Relaxed structures from a DFT study of cyclo[CH2CHCHCHCHCH] adsorbed on Si-terminated Mo5Si3(110)

They can include metastable forms and reference structures, such as a clean host or a free molecule. Learned potentials proposed many of the starting structures, and made any amorphous part.

A slab (C6H7Mo30Si24), relaxed in rev-vdW-DF2 with the first 21 atoms held:
67
Lattice="10.0396 0 0 -0.743 10.012 0 0 0 22.5" pbc="T T F"
Si 9.141 0.834 6
Si 7.344 2.503 6
Si 5.547 4.172 6
Si 3.75 5.84 6
Si 1.953 7.509 6
Si 0.156 9.178 6
Mo 6.842 0.161 7.01
Mo 1.4 1.508 7.01
Mo 3.248 3.498 7.01
Mo 7.846 4.845 7.01
Mo -0.346 6.835 7.01
Mo 4.251 8.183 7.01
Si 4.121 0.834 7.129
Si 0.527 4.172 7.129
Si 6.973 7.509 7.129
Mo 8.93 2.409 8.058
Mo 5.758 2.597 8.058
Mo 5.335 5.746 8.058
Mo 2.164 5.935 8.058
Mo 1.741 9.083 8.058
Mo 8.61 9.272 8.058
Mo 5.005 0.022 9.438
Si 0.78 0.81 9.394
Si 7.487 0.825 9.383
Mo 3.244 1.653 9.44
Mo 1.405 3.343 9.407
Si 3.861 4.187 9.381
Si 7.23 4.176 9.408
Mo -0.355 4.999 9.427
Mo 7.863 6.686 9.425
Si 0.3 7.535 9.368
Si 3.594 7.516 9.389
Mo 6.08 8.323 9.404
Mo 8.925 2.451 10.742
Mo 5.753 2.589 10.744
Mo 5.37 5.741 10.73
Mo 2.137 5.91 10.773
Mo 1.754 9.106 10.833
Mo 8.586 9.241 10.77
Mo 6.815 0.148 11.728
Mo 1.406 1.55 11.733
Mo 3.237 3.46 11.726
Mo -0.41 6.744 11.694
Mo 4.308 8.189 11.717
Si 0.583 4.124 11.777
Si 6.926 7.548 11.761
Si 4.12 0.828 11.859
Mo 7.871 4.899 11.902
Si 9.143 0.891 12.744
Si 3.804 5.845 12.739
Si 7.335 2.49 12.78
Si 5.523 4.156 12.774
Si 2.016 7.48 12.795
Si 0.089 9.208 12.809
C 9.027 6.113 13.837
H 8.07 5.496 13.94
H 7.915 7.985 14.241
C 0.08 5.379 14.524
C 0.013 8.329 14.544
C 8.798 7.437 14.611
C 1.331 7.492 14.638
H -0.024 4.303 14.701
C 1.153 6.059 14.994
H 2.083 7.995 15.263
H -0.02 9.077 15.354
H 1.953 5.546 15.531
H 8.6 7.183 15.671

A slab (C6H7Mo30Si24), relaxed in rev-vdW-DF2 with the first 21 atoms held:
67
Lattice="10.0396 0 0 -0.743 10.012 0 0 0 22.5" pbc="T T F"
Si 9.141 0.834 6
Si 7.344 2.503 6
Si 5.547 4.172 6
Si 3.75 5.84 6
Si 1.953 7.509 6
Si 0.156 9.178 6
Mo 6.842 0.161 7.01
Mo 1.4 1.508 7.01
Mo 3.248 3.498 7.01
Mo 7.846 4.845 7.01
Mo -0.346 6.835 7.01
Mo 4.251 8.183 7.01
Si 4.121 0.834 7.129
Si 0.527 4.172 7.129
Si 6.973 7.509 7.129
Mo 8.93 2.409 8.058
Mo 5.758 2.597 8.058
Mo 5.335 5.746 8.058
Mo 2.164 5.935 8.058
Mo 1.741 9.083 8.058
Mo 8.61 9.272 8.058
Mo 5.014 0.023 9.42
Si 0.747 0.841 9.393
Mo 3.241 1.655 9.404
Mo 1.41 3.354 9.435
Si 7.229 4.145 9.393
Si 3.875 4.167 9.378
Mo -0.354 4.992 9.435
Mo 7.855 6.692 9.404
Si 0.275 7.511 9.378
Si 3.632 7.515 9.371
Mo 6.097 8.339 9.42
Si 7.461 0.828 9.494
Mo 5.344 5.78 10.695
Mo 2.151 5.921 10.713
Mo 1.774 9.095 10.695
Mo 8.948 2.429 10.824
Mo 5.767 2.553 10.785
Mo 8.564 9.278 10.785
Mo 1.528 1.56 11.722
Mo 3.254 3.496 11.737
Mo 7.888 4.976 11.722
Mo -0.35 6.842 11.737
Mo 4.257 8.19 11.747
Si 4.122 0.855 11.778
Si 0.541 4.187 11.844
Si 6.992 7.512 11.778
Mo 5.872 9.929 12.241
Si 5.578 4.288 12.694
Si 0.269 9.217 12.695
Si 9.327 0.859 12.782
Si 7.355 2.692 12.782
Si 3.75 5.846 12.75
Si 1.957 7.51 12.75
C 5.896 0.914 14.294
C 6.917 9.286 14.295
H 4.84 1.171 14.401
H 7.249 8.25 14.403
C 8.707 0.347 14.541
C 6.891 2.036 14.541
C 5.55 9.584 14.496
H 4.82 8.8 14.7
H 6.403 2.86 15.086
H 8.821 9.932 15.086
C 8.116 1.532 15.3
H 8.862 2.335 15.416
H 7.81 1.203 16.311

A slab (C6H7Mo30Si24), relaxed in rev-vdW-DF2 with the first 21 atoms held:
67
Lattice="10.0396 0 0 -0.743 10.012 0 0 0 22.5" pbc="T T F"
Si 9.141 0.834 6
Si 7.344 2.503 6
Si 5.547 4.172 6
Si 3.75 5.84 6
Si 1.953 7.509 6
Si 0.156 9.178 6
Mo 6.842 0.161 7.01
Mo 1.4 1.508 7.01
Mo 3.248 3.498 7.01
Mo 7.846 4.845 7.01
Mo -0.346 6.835 7.01
Mo 4.251 8.183 7.01
Si 4.121 0.834 7.129
Si 0.527 4.172 7.129
Si 6.973 7.509 7.129
Mo 8.93 2.409 8.058
Mo 5.758 2.597 8.058
Mo 5.335 5.746 8.058
Mo 2.164 5.935 8.058
Mo 1.741 9.083 8.058
Mo 8.61 9.272 8.058
Mo 4.998 0.005 9.42
Si 0.78 0.833 9.378
Si 7.463 0.829 9.371
Mo 3.239 1.652 9.404
Mo 1.409 3.353 9.435
Si 3.865 4.199 9.394
Si 7.219 4.177 9.378
Mo -0.355 4.99 9.435
Mo 7.854 6.69 9.404
Si 0.308 7.502 9.393
Mo 6.08 8.321 9.42
Si 3.632 7.516 9.494
Mo 8.944 2.424 10.712
Mo 5.751 2.565 10.696
Mo 8.578 9.262 10.695
Mo 5.328 5.792 10.784
Mo 2.146 5.916 10.824
Mo 1.788 9.079 10.785
Mo 6.839 0.157 11.746
Mo 1.405 1.504 11.736
Mo 3.207 3.369 11.723
Mo 7.841 4.85 11.737
Mo -0.471 6.785 11.723
Si 4.102 0.834 11.777
Si 0.514 4.158 11.844
Si 6.974 7.49 11.777
Mo 4.483 8.431 12.242
Si 5.518 4.058 12.695
Si 0.043 9.14 12.694
Si 9.139 0.836 12.75
Si 7.346 2.501 12.751
Si 3.74 5.655 12.782
Si 1.769 7.488 12.783
C 5.205 7.44 14.292
C 3.442 9.08 14.292
H 3.853 0.103 14.401
H 6.262 7.183 14.401
C 4.211 6.317 14.539
C 2.395 8.006 14.539
C 4.809 8.782 14.495
H 5.539 9.566 14.698
H 4.701 5.493 15.083
H 1.538 8.435 15.083
C 2.987 6.822 15.299
H 2.24 6.019 15.416
H 3.294 7.151 16.31

A slab (C6H7Mo30Si24), relaxed in rev-vdW-DF2 with the first 21 atoms held:
67
Lattice="10.0396 0 0 -0.743 10.012 0 0 0 22.5" pbc="T T F"
Si 9.141 0.834 6
Si 7.344 2.503 6
Si 5.547 4.172 6
Si 3.75 5.84 6
Si 1.953 7.509 6
Si 0.156 9.178 6
Mo 6.842 0.161 7.01
Mo 1.4 1.508 7.01
Mo 3.248 3.498 7.01
Mo 7.846 4.845 7.01
Mo -0.346 6.835 7.01
Mo 4.251 8.183 7.01
Si 4.121 0.834 7.129
Si 0.527 4.172 7.129
Si 6.973 7.509 7.129
Mo 8.93 2.409 8.058
Mo 5.758 2.597 8.058
Mo 5.335 5.746 8.058
Mo 2.164 5.935 8.058
Mo 1.741 9.083 8.058
Mo 8.61 9.272 8.058
Mo 5.002 0.023 9.431
Si 0.758 0.823 9.391
Si 7.484 0.823 9.38
Mo 3.238 1.654 9.423
Mo 1.407 3.343 9.407
Si 3.889 4.165 9.379
Si 7.22 4.18 9.401
Mo -0.36 5.001 9.449
Mo 7.85 6.683 9.432
Si 0.27 7.513 9.396
Si 3.62 7.524 9.38
Mo 6.088 8.335 9.4
Mo 8.912 2.447 10.721
Mo 5.747 2.592 10.737
Mo 2.168 5.903 10.702
Mo 5.37 5.751 10.753
Mo 1.732 9.105 10.759
Mo 8.613 9.23 10.798
Mo 6.808 0.161 11.72
Mo 1.398 1.524 11.739
Mo 3.222 3.464 11.723
Si 6.924 7.58 11.749
Mo 4.289 8.2 11.716
Si 4.104 0.838 11.842
Si 0.571 4.111 11.775
Mo 7.879 4.861 11.871
Mo -0.323 6.754 11.868
Si 9.132 0.905 12.723
Si 3.741 5.825 12.744
Si 2.007 7.482 12.657
Si 7.315 2.49 12.784
Si 5.517 4.161 12.785
Si 0.091 9.187 12.894
H 8.333 5.074 13.921
C 8.705 6.146 13.862
C 0.072 6.299 14.17
H 0.663 5.381 14.262
C 7.781 7.149 14.429
H 6.724 6.88 14.509
C -0.359 8.678 14.785
C 8.228 8.36 14.854
C 0.415 7.408 15.147
H 1.502 7.59 15.186
H 7.522 9.109 15.219
H -0.092 9.53 15.427
H 0.108 7.081 16.163

A slab (C6H7Mo30Si24), relaxed in rev-vdW-DF2 with the first 21 atoms held:
67
Lattice="10.0396 0 0 -0.743 10.012 0 0 0 22.5" pbc="T T F"
Si 9.141 0.834 6
Si 7.344 2.503 6
Si 5.547 4.172 6
Si 3.75 5.84 6
Si 1.953 7.509 6
Si 0.156 9.178 6
Mo 6.842 0.161 7.01
Mo 1.4 1.508 7.01
Mo 3.248 3.498 7.01
Mo 7.846 4.845 7.01
Mo -0.346 6.835 7.01
Mo 4.251 8.183 7.01
Si 4.121 0.834 7.129
Si 0.527 4.172 7.129
Si 6.973 7.509 7.129
Mo 8.93 2.409 8.058
Mo 5.758 2.597 8.058
Mo 5.335 5.746 8.058
Mo 2.164 5.935 8.058
Mo 1.741 9.083 8.058
Mo 8.61 9.272 8.058
Mo 5.01 0.025 9.428
Si 0.747 0.804 9.381
Si 7.499 0.825 9.39
Mo 3.231 1.646 9.422
Mo 1.402 3.344 9.422
Si 3.871 4.168 9.376
Si 7.234 4.161 9.377
Mo -0.345 4.998 9.428
Mo 7.852 6.687 9.428
Si 0.268 7.54 9.39
Si 3.615 7.522 9.377
Mo 6.088 8.325 9.428
Mo 5.73 2.582 10.71
Mo 5.352 5.764 10.726
Mo 2.151 5.906 10.71
Mo 8.941 2.442 10.768
Mo 1.774 9.098 10.768
Mo 8.581 9.242 10.837
Mo 6.778 0.152 11.731
Mo 1.457 1.569 11.674
Mo 3.237 3.487 11.734
Mo 7.85 4.865 11.726
Mo -0.35 6.771 11.731
Mo 4.271 8.188 11.726
Si 4.118 0.838 11.85
Si 0.531 4.168 11.85
Si 6.982 7.519 11.826
Si 7.255 2.5 12.733
Si 5.539 4.178 12.748
Si 3.757 5.833 12.748
Si 1.956 7.42 12.733
Si 9.167 0.899 12.807
Si 0.219 9.209 12.807
C 9.016 0.714 14.759
C 9.061 7.975 14.836
C 0.045 9.044 14.759
C 7.283 9.627 14.836
H 9.379 6.933 14.907
H 6.963 7.499 14.947
C 7.706 8.299 14.89
H 6.22 9.867 14.907
H 8.612 1.666 15.135
H 1.025 8.712 15.135
H 1.061 1.143 15.189
C 0.322 0.347 15.375
H 0.213 0.229 16.47
